Relaxed surfaces of Y2W3O12 (R-3c)

Miller indices refer to the conventional cell with roughly a = 10.0 Å, c = 25.8 Å. A slab's termination, or an adsorbate's site, needn't be the most stable one. Unless it was free, the lattice is the bulk crystal's, which may come from another functional.

A (01-12) slab (48 O, 12 W and 8 Y atoms), relaxed in r2SCAN:
68
Lattice="10.0053 0 0 0 10.3599 0 0 0 29.5028" pbc="T T F"
O 4.224 2.03 7.698
O 0.778 7.21 7.698
W 3.511 1.383 9.109
O 1.735 1.724 9.109
W 1.492 6.563 9.109
O 3.268 6.904 9.109
O 1.171 4.787 9.174
O 3.831 9.967 9.174
Y 0.12 2.987 9.806
Y 4.883 8.167 9.806
O 8.27 4.282 9.943
O 6.738 9.462 9.943
O 8.746 1.228 10.047
O 6.262 6.408 10.047
O 4.257 2.167 10.544
O 0.746 7.347 10.544
W 7.752 0.104 11.002
W 7.256 5.284 11.002
O 0.613 3.204 11.911
O 4.389 8.384 11.911
O 6.214 4.231 11.981
O 8.794 9.411 11.981
O 6.701 1.037 12.082
O 8.307 6.217 12.082
Y 4.998 2.449 12.593
Y 0.004 7.629 12.593
O 3.818 0.574 13.172
O 3.193 3.672 13.166
O 1.185 5.754 13.172
O 1.81 8.852 13.166
W 1.456 4.01 13.271
W 3.547 9.19 13.271
O 5.816 2.48 14.703
O 9.192 7.66 14.703
O 0.814 3.397 14.8
O 4.189 8.577 14.8
W 6.459 1.867 16.232
W 8.549 7.047 16.232
O 6.188 0.123 16.331
O 8.195 2.205 16.337
O 8.82 5.303 16.331
O 6.813 7.385 16.337
Y 10.001 3.428 16.91
Y 5.007 8.608 16.91
O 1.698 4.84 17.421
O 3.304 10.02 17.421
O 1.211 1.646 17.521
O 3.792 6.826 17.521
O 5.616 2.673 17.592
O 9.392 7.853 17.592
W 2.253 0.593 18.501
W 2.749 5.773 18.501
O 9.26 3.71 18.959
O 5.748 8.89 18.959
O 3.744 4.649 19.455
O 1.259 9.829 19.455
O 3.268 1.595 19.56
O 1.735 6.775 19.56
Y 5.123 2.89 19.697
Y 9.885 8.07 19.697
O 6.174 1.09 20.328
O 8.834 6.27 20.328
O 6.738 4.153 20.394
W 8.513 4.495 20.394
O 8.27 9.333 20.394
W 6.495 9.675 20.394
O 9.227 3.847 21.805
O 5.781 9.027 21.805
